Relaxed crystal structures

Ca3V2O8 (R-3m), relaxed in r2SCAN+rVV10:
{"group": "R-3m", "cell": {"a": 5.486, "c": 18.825}, "sites": [["Ca", "3a", 0, 0, 0], ["Ca", "6c", 0, 0, 0.1966], ["V", "6c", 0, 0, 0.404], ["O", "6c", 0, 0, 0.3146], ["O", "18h", 0.1698, 0.8302, 0.5658]]}

Li3VO4 (I-42m), relaxed in r2SCAN+rVV10:
{"group": "I-42m", "cell": {"a": 4.398, "c": 8.574}, "sites": [["V", "2a", 0, 0, 0], ["Li", "2b", 0, 0, 0.5], ["Li", "4d", 0, 0.5, 0.25], ["O", "8i", 0.2251, 0.2251, 0.1153]]}

Li3VO4 (P-43m), relaxed in r2SCAN+rVV10:
{"group": "P-43m", "cell": {"a": 4.355}, "sites": [["V", "1a", 0, 0, 0], ["Li", "3c", 0, 0.5, 0.5], ["O", "4e", 0.2274, 0.2274, 0.2274]]}
